Relaxed surfaces of Cu3TaSe4 (P-43m)

Miller indices refer to the conventional cell with roughly a = 5.7 Å. A slab's termination, or an adsorbate's site, needn't be the most stable one. Unless it was free, the lattice is the bulk crystal's, which may come from another functional.

A (311) slab (21 Cu, 28 Se and 7 Ta atoms), relaxed in r2SCAN+rVV10 with the first 20 atoms held:
56
Lattice="7.939 0 0 3.9695 13.1654 0 0 0 26.7684" pbc="T T F"
Ta 3.97 3.591 11.271
Cu 1.985 1.795 12.117
Cu 5.954 1.795 12.117
Cu 7.939 8.378 12.117
Se 1.973 4.193 12.548
Se 5.966 4.193 12.548
Se 3.97 10.757 12.538
Se 7.939 10.779 12.528
Ta 0 0 12.964
Cu 3.97 4.787 13.81
Cu 5.954 11.37 13.81
Cu 9.924 11.37 13.81
Se 1.997 0.602 14.241
Se 5.942 0.602 14.241
Se 3.97 7.188 14.22
Se 7.939 7.167 14.231
Ta 7.939 9.575 14.656
Cu 7.939 1.197 15.502
Cu 5.954 7.78 15.502
Cu 9.924 7.78 15.502
Se 3.97 8.494 7.433
Se 7.939 8.438 7.469
Ta 3.97 10.817 7.897
Cu 5.954 9.043 8.746
Cu 9.924 9.043 8.746
Cu 3.97 2.474 8.949
Se 3.97 4.797 9.101
Se 7.939 4.794 9.104
Se 5.932 11.445 9.091
Se 9.946 11.445 9.091
Ta 7.939 7.179 9.517
Cu 1.947 5.356 10.416
Cu 5.992 5.356 10.416
Cu 3.97 11.957 10.419
Se 3.97 1.13 10.845
Se 7.939 1.212 10.836
Se 5.948 7.766 10.836
Se 9.93 7.766 10.836
Se 3.97 3.543 15.888
Se 7.939 3.591 15.94
Se 5.958 10.203 15.948
Se 9.92 10.203 15.948
Ta 3.97 5.937 16.318
Cu 7.939 11.083 16.961
Cu 2.019 4.106 17.215
Cu 5.92 4.106 17.215
Se 5.995 6.545 17.631
Se 9.883 6.545 17.631
Se 3.97 13.094 17.568
Ta 7.939 2.337 18.075
Cu 2.147 0.616 18.449
Cu 5.792 0.616 18.449
Cu 3.97 7.068 18.642
Se 7.939 12.434 18.806
Se 2.042 2.84 19.266
Se 5.897 2.84 19.266
